Relaxed structures from a DFT study of the reaction O-H* + SnCl4 → O-SnCl3* + HCl (first ligand exchange) on hydroxylated rutile SnO2(110), with 4.7 terminal OH and 4.7 bridging OH per nm²

They can include metastable forms and reference structures, such as a clean host or a free molecule. Learned potentials proposed many of the starting structures, and made any amorphous part.

A slab (Cl4H24O108Sn49), relaxed in r2SCAN+rVV10 with the first 90 atoms held:
185
Lattice="11.7086 0 0 4.0184 10.9974 0 0 0 32.5" pbc="T T F"
H 0.828 0.143 6.004
H 3.453 1.976 6.006
H 6.062 3.806 6
H 8.692 5.643 6.003
H 11.317 7.475 6.007
H 13.927 9.304 6.001
O 2.922 1.295 6.444
O 5.537 3.125 6.444
O 8.164 4.962 6.444
O 10.786 6.794 6.445
O 13.402 8.622 6.445
O 4.319 10.459 6.444
H 6.565 1.755 6.693
H 9.187 3.588 6.692
H 11.807 5.422 6.694
H 2.718 7.256 6.695
H 5.341 9.089 6.694
H 7.963 10.921 6.693
O 7.095 1.01 7.107
O 9.716 2.843 7.107
O 12.337 4.676 7.109
O 3.249 6.51 7.108
O 5.871 8.343 7.108
O 8.492 10.176 7.108
O 9.669 0.12 8.24
O 12.29 1.953 8.241
O 3.202 3.786 8.242
O 5.824 5.619 8.24
O 8.445 7.452 8.241
O 11.066 9.284 8.242
Sn 2.659 1.777 8.392
Sn 5.279 3.61 8.392
Sn 7.901 5.443 8.391
Sn 10.522 7.275 8.392
Sn 13.143 9.109 8.392
Sn 4.056 10.942 8.392
Sn 8.5 1.793 8.464
Sn 11.122 3.626 8.466
Sn 2.034 5.459 8.466
Sn 4.655 7.292 8.465
Sn 7.277 9.125 8.466
Sn 9.898 10.958 8.466
O 4.719 1.633 8.638
O 7.339 3.466 8.635
O 9.961 5.299 8.638
O 12.582 7.132 8.639
O 3.494 8.965 8.635
O 6.116 10.798 8.637
O 7.262 0.776 9.745
O 9.883 2.609 9.745
O 12.504 4.442 9.746
O 3.417 6.274 9.745
O 6.038 8.107 9.745
O 8.659 9.94 9.746
O 11.658 0.071 10.449
O 2.571 1.904 10.45
O 5.192 3.738 10.449
O 7.813 5.571 10.449
O 10.434 7.403 10.45
O 13.055 9.236 10.45
Sn 1.314 0.911 11.747
O 5.114 1.058 11.712
Sn 3.936 2.744 11.747
O 7.735 2.891 11.712
Sn 6.556 4.577 11.747
O 10.356 4.724 11.713
Sn 9.178 6.41 11.747
O 12.977 6.557 11.713
Sn 11.799 8.243 11.747
O 3.89 8.39 11.713
Sn 14.42 10.076 11.748
O 6.511 10.223 11.714
Sn 7.173 0.905 11.802
Sn 9.794 2.737 11.802
Sn 12.415 4.57 11.802
Sn 3.328 6.403 11.802
Sn 5.949 8.236 11.802
Sn 8.57 10.069 11.803
O 9.226 0.759 11.857
O 11.847 2.592 11.857
O 2.76 4.425 11.858
O 5.381 6.258 11.858
O 8.002 8.091 11.858
O 10.623 9.924 11.857
O 2.657 1.782 13.054
O 5.278 3.615 13.054
O 7.899 5.448 13.054
O 10.52 7.281 13.055
O 13.141 9.114 13.055
O 4.054 10.947 13.054
O 7.126 0.966 13.848
O 9.751 2.802 13.847
O 12.371 4.637 13.849
O 3.281 6.47 13.848
O 5.901 8.302 13.85
O 8.525 10.133 13.85
O 5.797 5.664 15.048
Sn 11.7 0.016 15.104
O 9.647 0.159 15.067
Sn 2.609 1.849 15.097
O 12.265 1.995 15.06
Sn 5.232 3.68 15.096
O 3.175 3.83 15.057
Sn 7.852 5.514 15.099
Sn 10.472 7.348 15.097
O 8.417 7.496 15.053
Sn 13.095 9.179 15.103
O 11.039 9.326 15.063
Sn 5.84 0.009 15.163
O 4.665 1.693 15.175
Sn 8.469 1.844 15.155
O 7.291 3.53 15.175
Sn 11.091 3.681 15.159
O 9.911 5.364 15.179
Sn 13.711 5.513 15.156
O 12.53 7.196 15.182
Sn 4.623 7.341 15.154
O 3.446 9.027 15.191
Sn 7.241 9.174 15.152
O 6.065 10.86 15.182
O 7.205 0.85 16.443
O 9.836 2.69 16.446
O 12.45 4.544 16.457
O 3.346 6.39 16.46
O 5.965 8.21 16.463
O 8.578 10.016 16.463
O 5.154 3.789 17.137
O 7.774 5.64 17.148
O 11.653 0.094 17.168
O 2.535 1.934 17.154
O 10.405 7.451 17.156
O 13.04 9.257 17.165
O 5.059 1.098 18.242
O 7.694 2.946 18.243
O 10.328 4.779 18.266
Sn 3.915 2.776 18.417
Sn 6.539 4.601 18.43
Sn 9.162 6.439 18.428
O 12.974 6.633 18.366
Sn 11.764 8.281 18.444
Sn 14.382 10.134 18.435
O 6.44 10.242 18.413
Sn 1.293 0.959 18.454
Sn 7.123 0.967 18.501
Sn 9.753 2.803 18.509
Sn 12.379 4.636 18.522
O 5.36 6.264 18.548
Sn 3.305 6.445 18.524
Sn 5.907 8.262 18.519
O 3.855 8.446 18.462
Sn 8.523 10.131 18.53
O 9.193 0.809 18.577
O 11.839 2.639 18.624
O 2.744 4.449 18.616
O 10.587 9.949 18.609
O 7.986 8.119 18.694
O 5.309 3.542 19.748
O 11.668 0.063 19.758
O 2.693 1.751 19.795
O 7.949 5.409 19.764
O 10.556 7.233 19.798
O 13.061 9.226 19.755
H 3.225 1.033 20.241
H 5.835 2.824 20.21
H 8.458 4.679 20.225
H 11.088 6.5 20.229
O 6.883 1.446 20.441
O 9.495 3.281 20.448
O 12.166 5.136 20.465
O 8.374 10.691 20.472
O 3.259 6.629 20.578
O 5.771 8.216 20.588
H 13.432 8.947 20.619
H 4.102 10.626 20.631
H 6.331 0.783 20.882
H 8.969 2.61 20.908
H 6.639 7.96 20.937
H 11.713 4.451 20.976
H 2.566 6.074 20.98
H 8.04 10.03 21.089
Cl 5.881 5.416 22.123
Cl 14.892 9.43 22.098
Sn 4.519 7.349 22.222
Cl 2.871 6.402 23.62
Cl 6.057 8.502 23.619

A slab (Cl4H24O108Sn49), relaxed in r2SCAN+rVV10 with the first 90 atoms held:
185
Lattice="11.7086 0 0 4.0184 10.9974 0 0 0 32.5" pbc="T T F"
H 0.828 0.143 6.004
H 3.453 1.976 6.006
H 6.062 3.806 6
H 8.692 5.643 6.003
H 11.317 7.475 6.007
H 13.927 9.304 6.001
O 2.922 1.295 6.444
O 5.537 3.125 6.444
O 8.164 4.962 6.444
O 10.786 6.794 6.445
O 13.402 8.622 6.445
O 4.319 10.459 6.444
H 6.565 1.755 6.693
H 9.187 3.588 6.692
H 11.807 5.422 6.694
H 2.718 7.256 6.695
H 5.341 9.089 6.694
H 7.963 10.921 6.693
O 7.095 1.01 7.107
O 9.716 2.843 7.107
O 12.337 4.676 7.109
O 3.249 6.51 7.108
O 5.871 8.343 7.108
O 8.492 10.176 7.108
O 9.669 0.12 8.24
O 12.29 1.953 8.241
O 3.202 3.786 8.242
O 5.824 5.619 8.24
O 8.445 7.452 8.241
O 11.066 9.284 8.242
Sn 2.659 1.777 8.392
Sn 5.279 3.61 8.392
Sn 7.901 5.443 8.391
Sn 10.522 7.275 8.392
Sn 13.143 9.109 8.392
Sn 4.056 10.942 8.392
Sn 8.5 1.793 8.464
Sn 11.122 3.626 8.466
Sn 2.034 5.459 8.466
Sn 4.655 7.292 8.465
Sn 7.277 9.125 8.466
Sn 9.898 10.958 8.466
O 4.719 1.633 8.638
O 7.339 3.466 8.635
O 9.961 5.299 8.638
O 12.582 7.132 8.639
O 3.494 8.965 8.635
O 6.116 10.798 8.637
O 7.262 0.776 9.745
O 9.883 2.609 9.745
O 12.504 4.442 9.746
O 3.417 6.274 9.745
O 6.038 8.107 9.745
O 8.659 9.94 9.746
O 11.658 0.071 10.449
O 2.571 1.904 10.45
O 5.192 3.738 10.449
O 7.813 5.571 10.449
O 10.434 7.403 10.45
O 13.055 9.236 10.45
Sn 1.314 0.911 11.747
O 5.114 1.058 11.712
Sn 3.936 2.744 11.747
O 7.735 2.891 11.712
Sn 6.556 4.577 11.747
O 10.356 4.724 11.713
Sn 9.178 6.41 11.747
O 12.977 6.557 11.713
Sn 11.799 8.243 11.747
O 3.89 8.39 11.713
Sn 14.42 10.076 11.748
O 6.511 10.223 11.714
Sn 7.173 0.905 11.802
Sn 9.794 2.737 11.802
Sn 12.415 4.57 11.802
Sn 3.328 6.403 11.802
Sn 5.949 8.236 11.802
Sn 8.57 10.069 11.803
O 9.226 0.759 11.857
O 11.847 2.592 11.857
O 2.76 4.425 11.858
O 5.381 6.258 11.858
O 8.002 8.091 11.858
O 10.623 9.924 11.857
O 2.657 1.782 13.054
O 5.278 3.615 13.054
O 7.899 5.448 13.054
O 10.52 7.281 13.055
O 13.141 9.114 13.055
O 4.054 10.947 13.054
O 7.123 0.97 13.847
O 9.748 2.805 13.847
O 12.365 4.636 13.846
O 3.283 6.474 13.846
O 5.901 8.308 13.849
O 8.522 10.137 13.852
O 5.798 5.665 15.049
O 8.418 7.496 15.043
Sn 11.698 0.017 15.106
O 9.646 0.161 15.055
Sn 2.609 1.85 15.102
O 12.265 1.995 15.053
Sn 5.229 3.684 15.097
O 3.174 3.829 15.051
Sn 7.852 5.517 15.101
Sn 13.706 5.512 15.145
Sn 10.47 7.349 15.101
Sn 13.093 9.182 15.098
O 11.037 9.328 15.056
Sn 5.84 0.012 15.162
O 4.665 1.697 15.177
Sn 8.466 1.844 15.151
O 7.289 3.531 15.185
Sn 11.089 3.677 15.158
O 9.91 5.362 15.182
O 12.529 7.197 15.182
Sn 4.627 7.348 15.154
O 3.445 9.029 15.19
Sn 7.243 9.174 15.156
O 6.065 10.861 15.196
O 7.211 0.848 16.443
O 9.836 2.677 16.446
O 3.354 6.369 16.44
O 12.455 4.526 16.45
O 5.981 8.204 16.465
O 8.582 10.024 16.467
O 5.141 3.801 17.145
O 11.635 0.12 17.173
O 2.531 1.946 17.164
O 7.769 5.651 17.153
O 10.383 7.468 17.156
O 13.028 9.281 17.154
O 5.061 1.121 18.218
O 7.694 2.95 18.241
O 10.304 4.779 18.252
O 12.941 6.62 18.277
O 3.873 8.463 18.331
Sn 3.91 2.789 18.436
Sn 6.532 4.61 18.419
Sn 9.151 6.45 18.447
Sn 11.767 8.286 18.431
Sn 14.384 10.121 18.435
O 6.443 10.251 18.439
Sn 1.285 0.964 18.455
Sn 7.119 0.978 18.5
Sn 9.75 2.799 18.505
Sn 12.363 4.643 18.513
Sn 3.281 6.462 18.482
Sn 5.92 8.269 18.534
Sn 8.531 10.146 18.529
O 9.189 0.793 18.626
O 11.831 2.642 18.631
O 5.35 6.272 18.574
O 10.609 9.959 18.628
O 2.737 4.464 18.654
O 7.981 8.134 18.672
O 11.674 0.04 19.777
O 2.684 1.762 19.805
O 5.315 3.575 19.781
O 7.92 5.401 19.783
O 10.571 7.231 19.784
O 13.165 9.085 19.795
H 5.852 2.831 20.199
H 8.444 4.665 20.217
H 11.1 6.482 20.206
H 13.683 8.354 20.229
H 3.201 1.046 20.269
O 6.849 1.467 20.437
O 9.498 3.284 20.448
O 3.109 7.004 20.428
O 8.427 10.748 20.449
O 12.082 5.12 20.452
O 5.576 8.202 20.599
H 4.329 10.653 20.612
H 4.717 7.708 20.661
H 6.242 0.819 20.831
H 8.995 2.602 20.915
H 11.538 4.447 20.888
H 2.844 6.297 21.029
H 8.378 10.01 21.077
Cl 8.418 7.996 22.013
Cl 5.297 10.518 22.505
Sn 6.194 8.313 22.674
Cl 4.961 6.348 22.952
Cl 6.661 8.607 24.954

A slab (Cl4H24O108Sn49), relaxed in r2SCAN+rVV10 with the first 90 atoms held:
185
Lattice="11.7086 0 0 4.0184 10.9974 0 0 0 32.5" pbc="T T F"
H 0.828 0.143 6.003
H 3.453 1.976 6.006
H 6.062 3.806 6
H 8.692 5.643 6.003
H 11.317 7.475 6.007
H 13.927 9.304 6.001
O 2.922 1.295 6.444
O 5.537 3.125 6.444
O 8.164 4.962 6.444
O 10.786 6.794 6.445
O 13.402 8.622 6.445
O 4.319 10.459 6.444
H 6.565 1.755 6.693
H 9.187 3.588 6.692
H 11.807 5.422 6.694
H 2.718 7.256 6.695
H 5.341 9.089 6.694
H 7.963 10.921 6.693
O 7.095 1.01 7.107
O 9.716 2.843 7.107
O 12.337 4.676 7.109
O 3.249 6.51 7.108
O 5.871 8.343 7.108
O 8.492 10.176 7.108
O 9.669 0.12 8.24
O 12.29 1.953 8.241
O 3.202 3.786 8.242
O 5.824 5.618 8.24
O 8.445 7.452 8.241
O 11.066 9.284 8.242
Sn 2.659 1.777 8.392
Sn 5.279 3.61 8.392
Sn 7.901 5.443 8.391
Sn 10.522 7.275 8.392
Sn 13.143 9.109 8.392
Sn 4.056 10.942 8.392
Sn 8.5 1.793 8.464
Sn 11.122 3.626 8.466
Sn 2.034 5.459 8.466
Sn 4.655 7.292 8.465
Sn 7.277 9.125 8.466
Sn 9.898 10.958 8.466
O 4.719 1.633 8.638
O 7.339 3.466 8.635
O 9.961 5.299 8.638
O 12.582 7.132 8.638
O 3.494 8.965 8.635
O 6.116 10.798 8.637
O 7.262 0.776 9.745
O 9.883 2.609 9.745
O 12.504 4.442 9.746
O 3.417 6.274 9.746
O 6.038 8.107 9.745
O 8.659 9.94 9.746
O 11.658 0.071 10.449
O 5.192 3.738 10.449
O 7.813 5.57 10.449
O 2.571 1.904 10.45
O 10.434 7.403 10.45
O 13.056 9.236 10.45
Sn 1.314 0.911 11.747
O 5.114 1.058 11.712
Sn 3.936 2.744 11.747
O 7.735 2.891 11.712
Sn 6.556 4.577 11.747
O 10.356 4.724 11.713
Sn 9.178 6.41 11.747
O 12.977 6.557 11.713
Sn 11.799 8.243 11.747
O 3.89 8.39 11.713
Sn 14.42 10.076 11.748
O 6.511 10.223 11.714
Sn 7.173 0.904 11.802
Sn 9.794 2.737 11.802
Sn 12.415 4.57 11.802
Sn 3.328 6.403 11.802
Sn 5.949 8.236 11.802
Sn 8.57 10.069 11.802
O 9.226 0.759 11.857
O 11.847 2.592 11.857
O 2.76 4.425 11.858
O 5.381 6.258 11.858
O 8.002 8.091 11.858
O 10.623 9.924 11.857
O 2.657 1.782 13.054
O 5.278 3.615 13.054
O 7.899 5.448 13.054
O 10.52 7.28 13.054
O 13.141 9.114 13.054
O 4.054 10.947 13.054
O 7.123 0.97 13.847
O 9.748 2.805 13.846
O 12.366 4.636 13.845
O 3.283 6.474 13.846
O 5.902 8.308 13.849
O 8.522 10.136 13.852
O 5.798 5.665 15.048
O 8.418 7.496 15.043
Sn 11.698 0.017 15.105
O 9.647 0.161 15.054
Sn 2.609 1.85 15.102
O 12.265 1.995 15.053
Sn 5.229 3.684 15.097
O 3.174 3.829 15.051
Sn 7.853 5.517 15.1
Sn 13.707 5.512 15.144
Sn 10.47 7.348 15.1
Sn 13.093 9.182 15.097
O 11.037 9.328 15.056
Sn 5.84 0.011 15.162
O 4.665 1.697 15.177
Sn 8.467 1.844 15.151
O 7.289 3.531 15.185
Sn 11.089 3.677 15.158
O 9.911 5.362 15.182
O 12.529 7.197 15.181
Sn 4.628 7.348 15.155
O 3.446 9.029 15.189
Sn 7.243 9.174 15.157
O 6.065 10.861 15.196
O 7.212 0.848 16.443
O 9.836 2.676 16.446
O 12.456 4.525 16.449
O 3.355 6.368 16.44
O 5.981 8.204 16.467
O 8.583 10.023 16.467
O 5.141 3.801 17.145
O 11.635 0.119 17.171
O 2.532 1.946 17.164
O 7.77 5.651 17.153
O 10.383 7.468 17.155
O 13.028 9.281 17.153
O 5.061 1.121 18.218
O 7.695 2.949 18.24
O 10.304 4.778 18.251
O 12.941 6.619 18.274
O 3.873 8.462 18.331
Sn 3.911 2.789 18.436
Sn 6.533 4.61 18.419
Sn 9.151 6.449 18.447
Sn 11.768 8.285 18.431
Sn 14.384 10.12 18.434
O 6.444 10.252 18.44
Sn 1.285 0.964 18.454
Sn 7.119 0.978 18.5
Sn 9.75 2.799 18.505
Sn 12.364 4.643 18.511
Sn 3.281 6.462 18.482
Sn 5.919 8.27 18.539
Sn 8.532 10.145 18.529
O 9.189 0.793 18.625
O 11.831 2.642 18.629
O 5.351 6.273 18.578
O 10.61 9.958 18.626
O 2.737 4.463 18.652
O 7.981 8.134 18.672
O 11.672 0.042 19.773
O 2.683 1.763 19.805
O 5.317 3.574 19.781
O 7.921 5.399 19.783
O 10.572 7.228 19.784
O 13.167 9.081 19.794
H 5.855 2.828 20.197
H 8.447 4.662 20.215
H 11.102 6.478 20.204
H 13.687 8.349 20.226
H 3.196 1.049 20.274
O 6.845 1.469 20.436
O 9.498 3.287 20.447
O 3.106 7.002 20.428
O 12.083 5.121 20.451
O 8.434 10.742 20.451
O 5.577 8.21 20.606
H 4.328 10.665 20.613
H 4.722 7.71 20.674
H 6.234 0.822 20.828
H 8.992 2.608 20.916
H 11.543 4.447 20.888
H 2.826 6.296 21.024
H 8.396 9.999 21.073
Cl 8.411 7.982 22.002
Cl 5.332 10.573 22.476
Sn 6.202 8.363 22.681
Cl 4.899 6.457 23.025
Cl 6.722 8.704 24.943

A slab (Cl3H23O108Sn49), relaxed in r2SCAN+rVV10 with the first 90 atoms held:
183
Lattice="11.7086 0 0 4.0184 10.9974 0 0 0 32.5" pbc="T T F"
H 0.828 0.143 6.004
H 3.453 1.976 6.006
H 6.062 3.806 6
H 8.692 5.643 6.003
H 11.317 7.475 6.007
H 13.927 9.304 6.001
O 2.922 1.295 6.444
O 5.537 3.125 6.444
O 8.164 4.962 6.444
O 10.786 6.794 6.445
O 13.402 8.622 6.445
O 4.319 10.459 6.444
H 6.565 1.755 6.693
H 9.187 3.588 6.692
H 11.807 5.422 6.694
H 2.718 7.256 6.695
H 5.341 9.089 6.694
H 7.963 10.921 6.693
O 7.095 1.01 7.107
O 9.716 2.843 7.107
O 12.337 4.676 7.109
O 3.249 6.51 7.108
O 5.871 8.343 7.108
O 8.492 10.176 7.108
O 9.669 0.12 8.24
O 12.29 1.953 8.241
O 3.202 3.786 8.242
O 5.824 5.619 8.24
O 8.445 7.452 8.241
O 11.066 9.284 8.242
Sn 2.659 1.777 8.392
Sn 5.279 3.61 8.392
Sn 7.901 5.443 8.391
Sn 10.522 7.275 8.392
Sn 13.143 9.109 8.392
Sn 4.056 10.942 8.392
Sn 8.5 1.793 8.464
Sn 11.122 3.626 8.466
Sn 2.034 5.459 8.466
Sn 4.655 7.292 8.465
Sn 7.277 9.125 8.466
Sn 9.898 10.958 8.466
O 4.719 1.633 8.638
O 7.339 3.466 8.635
O 9.961 5.299 8.638
O 12.582 7.132 8.639
O 3.494 8.965 8.635
O 6.116 10.798 8.637
O 7.262 0.776 9.745
O 9.883 2.609 9.745
O 12.504 4.442 9.746
O 3.417 6.274 9.745
O 6.038 8.107 9.745
O 8.659 9.94 9.746
O 11.658 0.071 10.449
O 2.571 1.904 10.45
O 5.192 3.738 10.449
O 7.813 5.571 10.449
O 10.434 7.403 10.45
O 13.055 9.236 10.45
Sn 1.314 0.911 11.747
O 5.114 1.058 11.712
Sn 3.936 2.744 11.747
O 7.735 2.891 11.712
Sn 6.556 4.577 11.747
O 10.356 4.724 11.713
Sn 9.178 6.41 11.747
O 12.977 6.557 11.713
Sn 11.799 8.243 11.747
O 3.89 8.39 11.713
Sn 14.42 10.076 11.748
O 6.511 10.223 11.714
Sn 7.173 0.905 11.802
Sn 9.794 2.737 11.802
Sn 12.415 4.57 11.802
Sn 3.328 6.403 11.802
Sn 5.949 8.236 11.802
Sn 8.57 10.069 11.803
O 9.226 0.759 11.857
O 11.847 2.592 11.857
O 2.76 4.425 11.858
O 5.381 6.258 11.858
O 8.002 8.091 11.858
O 10.623 9.924 11.857
O 2.657 1.782 13.054
O 5.278 3.615 13.054
O 7.899 5.448 13.054
O 10.52 7.281 13.055
O 13.141 9.114 13.055
O 4.054 10.947 13.054
O 7.126 0.973 13.849
O 9.746 2.804 13.849
O 12.369 4.638 13.849
O 3.276 6.471 13.848
O 5.898 8.308 13.844
O 8.523 10.142 13.846
O 5.796 5.662 15.042
O 8.419 7.497 15.044
Sn 11.695 0.017 15.104
O 9.642 0.162 15.054
Sn 2.609 1.853 15.098
O 12.264 1.994 15.056
Sn 5.23 3.683 15.1
O 3.177 3.832 15.05
Sn 7.85 5.517 15.098
Sn 4.619 7.341 15.145
Sn 10.473 7.349 15.101
Sn 7.244 9.178 15.145
Sn 13.093 9.182 15.103
O 11.04 9.329 15.051
Sn 5.846 0.013 15.156
O 4.667 1.698 15.185
Sn 8.465 1.844 15.16
O 7.288 3.53 15.185
Sn 11.088 3.678 15.157
O 9.909 5.364 15.186
Sn 13.709 5.513 15.162
O 12.532 7.197 15.184
O 3.444 9.029 15.194
O 6.063 10.862 15.19
O 5.982 8.183 16.437
O 8.599 10.021 16.45
O 7.203 0.85 16.457
O 9.833 2.681 16.452
O 12.453 4.523 16.452
O 3.363 6.371 16.462
O 7.762 5.639 17.149
O 11.61 0.127 17.17
O 2.534 1.969 17.154
O 5.145 3.806 17.155
O 10.395 7.468 17.155
O 13.019 9.289 17.164
O 5.056 1.11 18.282
O 7.685 2.944 18.256
O 10.309 4.778 18.258
O 12.936 6.621 18.272
O 6.438 10.272 18.279
Sn 1.284 0.968 18.427
Sn 3.908 2.795 18.439
Sn 6.532 4.616 18.434
Sn 9.154 6.444 18.429
Sn 11.766 8.287 18.445
O 3.875 8.466 18.356
Sn 14.382 10.12 18.449
Sn 7.116 0.972 18.522
Sn 9.748 2.798 18.511
Sn 12.367 4.645 18.512
Sn 3.285 6.472 18.525
Sn 5.921 8.292 18.48
Sn 8.515 10.13 18.506
O 9.188 0.791 18.641
O 11.829 2.643 18.63
O 5.363 6.297 18.649
O 7.989 8.12 18.612
O 2.739 4.465 18.653
O 10.594 9.96 18.666
O 11.695 0.041 19.779
O 2.68 1.751 19.791
O 5.31 3.577 19.792
O 7.934 5.399 19.777
O 10.545 7.242 19.793
O 13.176 9.07 19.805
H 3.199 1.012 20.212
H 5.837 2.838 20.223
H 8.461 4.664 20.212
H 11.069 6.504 20.226
H 13.704 8.326 20.225
O 8.177 10.516 20.437
O 6.885 1.486 20.463
O 9.493 3.282 20.453
O 12.113 5.128 20.456
O 3.037 6.946 20.471
O 5.896 8.6 20.514
H 4.357 10.637 20.597
H 8.957 2.61 20.898
H 11.612 4.442 20.918
H 2.523 6.264 20.926
H 6.43 0.808 20.984
H 5.357 7.933 20.967
Sn 7.379 9.521 21.922
Cl 7.757 7.319 22.567
Cl 5.435 10.657 22.65
Cl 8.867 10.519 23.459

A slab (Cl3H23O108Sn49), relaxed in r2SCAN+rVV10 with the first 90 atoms held:
183
Lattice="11.7086 0 0 4.0184 10.9974 0 0 0 32.5" pbc="T T F"
H 0.828 0.143 6.004
H 3.453 1.976 6.006
H 6.062 3.806 6
H 8.692 5.643 6.003
H 11.317 7.475 6.007
H 13.927 9.304 6.001
O 2.922 1.295 6.444
O 5.537 3.125 6.444
O 8.164 4.962 6.444
O 10.786 6.794 6.445
O 13.402 8.622 6.445
O 4.319 10.459 6.444
H 6.565 1.755 6.693
H 9.187 3.588 6.692
H 11.807 5.422 6.694
H 2.718 7.256 6.695
H 5.341 9.089 6.694
H 7.963 10.921 6.693
O 7.095 1.01 7.107
O 9.716 2.843 7.107
O 12.337 4.676 7.109
O 3.249 6.51 7.108
O 5.871 8.343 7.108
O 8.492 10.176 7.108
O 9.669 0.12 8.24
O 12.29 1.953 8.241
O 3.202 3.786 8.242
O 5.824 5.619 8.24
O 8.445 7.452 8.241
O 11.066 9.284 8.242
Sn 2.659 1.777 8.392
Sn 5.279 3.61 8.392
Sn 7.901 5.443 8.391
Sn 10.522 7.275 8.392
Sn 13.143 9.109 8.392
Sn 4.056 10.942 8.392
Sn 8.5 1.793 8.464
Sn 11.122 3.626 8.466
Sn 2.034 5.459 8.466
Sn 4.655 7.292 8.465
Sn 7.277 9.125 8.466
Sn 9.898 10.958 8.466
O 4.719 1.633 8.638
O 7.339 3.466 8.635
O 9.961 5.299 8.638
O 12.582 7.132 8.639
O 3.494 8.965 8.635
O 6.116 10.798 8.637
O 7.262 0.776 9.745
O 9.883 2.609 9.745
O 12.504 4.442 9.746
O 3.417 6.274 9.745
O 6.038 8.107 9.745
O 8.659 9.94 9.746
O 11.658 0.071 10.449
O 2.571 1.904 10.45
O 5.192 3.738 10.449
O 7.813 5.571 10.449
O 10.434 7.403 10.45
O 13.055 9.236 10.45
Sn 1.314 0.911 11.747
O 5.114 1.058 11.712
Sn 3.936 2.744 11.747
O 7.735 2.891 11.712
Sn 6.556 4.577 11.747
O 10.356 4.724 11.713
Sn 9.178 6.41 11.747
O 12.977 6.557 11.713
Sn 11.799 8.243 11.747
O 3.89 8.39 11.713
Sn 14.42 10.076 11.748
O 6.511 10.223 11.714
Sn 7.173 0.905 11.802
Sn 9.794 2.737 11.802
Sn 12.415 4.57 11.802
Sn 3.328 6.403 11.802
Sn 5.949 8.236 11.802
Sn 8.57 10.069 11.803
O 9.226 0.759 11.857
O 11.847 2.592 11.857
O 2.76 4.425 11.858
O 5.381 6.258 11.858
O 8.002 8.091 11.858
O 10.623 9.924 11.857
O 2.657 1.782 13.054
O 5.278 3.615 13.054
O 7.899 5.448 13.054
O 10.52 7.281 13.055
O 13.141 9.114 13.055
O 4.054 10.947 13.054
O 7.122 0.973 13.849
O 9.745 2.809 13.848
O 12.363 4.639 13.847
O 3.277 6.474 13.846
O 5.899 8.308 13.846
O 8.524 10.142 13.85
O 9.645 0.164 15.048
O 12.263 1.996 15.046
O 3.174 3.828 15.047
O 5.798 5.668 15.043
O 8.417 7.496 15.04
Sn 11.697 0.019 15.101
Sn 2.607 1.85 15.101
Sn 5.229 3.688 15.098
Sn 7.851 5.518 15.102
Sn 13.705 5.509 15.148
Sn 10.469 7.35 15.102
Sn 7.243 9.176 15.146
Sn 13.092 9.186 15.102
O 11.036 9.329 15.054
Sn 5.843 0.014 15.165
O 4.666 1.699 15.188
Sn 8.467 1.846 15.154
O 7.288 3.533 15.188
Sn 11.087 3.678 15.16
O 9.909 5.365 15.187
O 12.528 7.198 15.194
Sn 4.622 7.347 15.151
O 3.443 9.029 15.185
O 6.065 10.86 15.191
O 7.217 0.848 16.449
O 3.366 6.346 16.439
O 9.834 2.68 16.452
O 12.452 4.523 16.452
O 5.984 8.202 16.454
O 8.589 10.012 16.461
O 5.143 3.822 17.149
O 11.629 0.13 17.161
O 2.521 1.951 17.158
O 7.763 5.656 17.157
O 10.369 7.48 17.161
O 13.017 9.305 17.158
O 5.065 1.116 18.22
O 7.69 2.954 18.251
O 10.303 4.789 18.254
O 12.936 6.621 18.277
O 3.836 8.442 18.251
Sn 3.912 2.788 18.421
Sn 6.532 4.623 18.435
Sn 11.768 8.287 18.428
Sn 14.397 10.127 18.441
O 6.457 10.269 18.396
Sn 1.273 0.969 18.455
Sn 7.124 0.978 18.508
Sn 9.745 2.81 18.513
Sn 12.361 4.645 18.516
Sn 3.282 6.455 18.484
Sn 9.141 6.458 18.452
Sn 5.88 8.309 18.509
Sn 8.534 10.136 18.519
O 11.823 2.643 18.644
O 2.734 4.457 18.639
O 5.367 6.306 18.638
O 10.606 9.96 18.635
O 9.201 0.801 18.657
O 7.951 8.134 18.717
O 2.707 1.751 19.788
O 5.312 3.574 19.78
O 7.927 5.403 19.798
O 10.555 7.242 19.794
O 13.156 9.092 19.787
O 4.091 10.899 19.78
H 3.265 1.038 20.217
H 5.847 2.825 20.195
H 8.458 4.656 20.216
H 11.082 6.494 20.214
H 13.661 8.391 20.269
O 6.832 1.464 20.443
O 9.496 3.33 20.448
O 3.141 6.928 20.44
O 8.403 10.73 20.443
O 12.104 5.131 20.455
O 5.409 8.536 20.557
H 4.734 7.838 20.744
H 6.237 0.808 20.841
H 11.61 4.434 20.912
H 9.074 2.628 20.961
H 2.717 6.239 20.968
H 8.102 10.08 21.094
Sn 4.739 10.274 21.629
Cl 12.179 1.521 22.308
Cl 14.672 9.23 22.681
Cl 6.664 9.938 22.939
